Relaxed surfaces of Hf6In2N (Fm-3m)

Miller indices refer to the conventional cell with roughly a = 8.9 Å. A slab's termination, or an adsorbate's site, needn't be the most stable one. Unless it was free, the lattice is the bulk crystal's, which may come from another functional.

A (111) slab (12 Hf, 4 In and 2 N atoms, net moment 5.3 μB), relaxed in r2SCAN:
18
Lattice="6.2821 0 0 -3.141 5.4404 0 0 0 22.748" pbc="T T F"
In 0 0 7.316
Hf -1.551 2.732 7.536
Hf 1.551 2.732 7.536
Hf 0 5.418 7.536
N 0 3.627 8.793
In 3.141 1.813 10.047
Hf 0 1.777 10.128
Hf -1.602 4.552 10.128
Hf 1.602 4.552 10.128
Hf 1.539 0.889 12.62
Hf 4.743 0.889 12.62
Hf 3.141 3.663 12.62
In 0 3.627 12.701
N 3.141 1.813 13.955
Hf 3.141 0.023 15.212
Hf 1.59 2.709 15.212
Hf 4.692 2.709 15.212
In 0 0 15.432

A (111) slab (24 Hf, 8 In and 4 N atoms, net moment 1 μB), relaxed in r2SCAN:
36
Lattice="6.2821 0 0 0 10.8809 0 0 0 25.2586" pbc="T T F"
N 0 10.87 7.995
Hf 1.598 0.956 8.769
Hf 4.684 0.956 8.769
In 0 3.644 8.792
Hf 3.141 3.664 8.843
Hf 0 8.999 8.778
In 3.141 9.064 8.809
Hf 1.55 6.33 8.861
Hf 4.732 6.33 8.861
Hf 3.141 0.045 11.327
Hf 1.612 2.709 11.317
Hf 4.67 2.709 11.317
Hf 0 5.476 11.322
Hf 1.539 8.131 11.326
Hf 4.743 8.131 11.326
In 0 10.878 11.34
In 3.141 5.446 11.36
N 0 3.617 12.634
N 3.141 9.078 12.624
Hf 0 1.768 13.932
In 3.141 1.817 13.918
Hf 1.602 4.563 13.933
Hf 4.68 4.563 13.933
In 0 7.249 13.899
Hf 3.141 7.219 13.937
Hf 1.529 9.985 13.942
Hf 4.753 9.985 13.942
In 0 3.631 16.449
Hf 1.591 6.364 16.397
Hf 4.691 6.364 16.397
Hf 0 9.03 16.416
Hf 1.543 0.858 16.49
Hf 4.74 0.858 16.49
Hf 3.141 3.695 16.48
In 3.141 9.05 16.467
N 3.141 1.825 17.263

A (311) slab (24 Hf, 8 In and 4 N atoms, net moment 4.1 μB), relaxed in r2SCAN:
36
Lattice="6.2821 0 0 -3.141 10.4176 0 0 0 24.4036" pbc="T T F"
In 0 9.414 7.58
Hf 3.141 9.538 7.624
Hf 1.529 4.28 7.68
Hf 4.753 4.28 7.68
N 0 5.713 8.195
Hf 3.141 1.807 8.813
In 0 1.898 8.79
Hf -1.607 7.111 8.842
Hf 1.607 7.111 8.842
In 3.141 4.721 10.212
Hf -1.626 9.891 10.171
Hf 1.626 9.891 10.171
Hf 0 4.67 10.303
N 3.141 0.955 10.783
Hf 1.538 2.387 11.529
Hf 4.744 2.387 11.529
In 0 7.562 11.508
Hf 3.141 7.564 11.539
In 0 0.014 12.896
Hf 3.141 0.012 12.865
Hf -1.538 5.189 12.875
Hf 1.538 5.189 12.875
N 3.141 6.622 13.62
Hf 0 2.907 14.101
In 3.141 2.855 14.191
Hf -1.515 8.103 14.232
Hf 1.515 8.103 14.232
Hf 1.607 0.466 15.561
Hf 4.675 0.466 15.561
In 0 5.678 15.614
Hf 3.141 5.77 15.591
N 0 1.863 16.208
Hf 1.529 3.297 16.724
Hf 4.753 3.297 16.724
Hf 0 8.456 16.78
In 3.141 8.58 16.824

A (211) slab (36 Hf, 12 In and 6 N atoms, net moment 7.1 μB), relaxed in r2SCAN:
54
Lattice="6.2821 0 0 0 15.3879 0 0 0 25.9191" pbc="T T F"
Hf 1.521 14.028 7.759
Hf 4.761 14.028 7.759
In 0 11.452 8.332
In 0 3.744 8.476
Hf 3.141 3.851 8.533
Hf 3.141 11.448 8.453
N 0 15.362 8.488
Hf 1.607 1.255 9.337
Hf 4.675 1.255 9.337
Hf 1.595 8.99 9.301
Hf 4.687 8.99 9.301
Hf 0 6.342 10.146
In 3.141 6.419 10.109
N 3.141 10.242 10.25
In 3.141 14.053 10.32
Hf 0 13.995 10.401
Hf 1.621 3.777 11.099
Hf 4.661 3.777 11.099
Hf 1.544 11.534 11.226
Hf 4.738 11.534 11.226
N 0 5.137 11.935
In 0 8.96 11.977
In 0 1.253 12.052
Hf 3.141 1.259 12.076
Hf 3.141 8.928 12.083
Hf 1.588 6.457 12.894
Hf 4.694 6.457 12.894
Hf 1.553 14.06 13.025
Hf 4.729 14.06 13.025
Hf 0 3.87 13.843
Hf 0 11.59 13.836
In 3.141 3.876 13.867
In 3.141 11.557 13.942
N 3.141 15.381 13.984
Hf 1.597 8.983 14.694
Hf 4.685 8.983 14.694
Hf 1.52 1.352 14.82
Hf 4.762 1.352 14.82
Hf 3.141 6.522 15.518
In 0 6.465 15.599
N 0 10.276 15.669
In 0 14.099 15.81
Hf 3.141 14.175 15.774
Hf 1.534 3.874 16.582
Hf 4.748 3.874 16.582
Hf 1.546 11.528 16.618
Hf 4.736 11.528 16.618
Hf 0 1.279 17.386
In 3.141 1.385 17.443
N 3.141 5.155 17.431
Hf 0 9.069 17.466
In 3.141 9.065 17.587
Hf 1.62 6.489 18.16
Hf 4.662 6.489 18.16
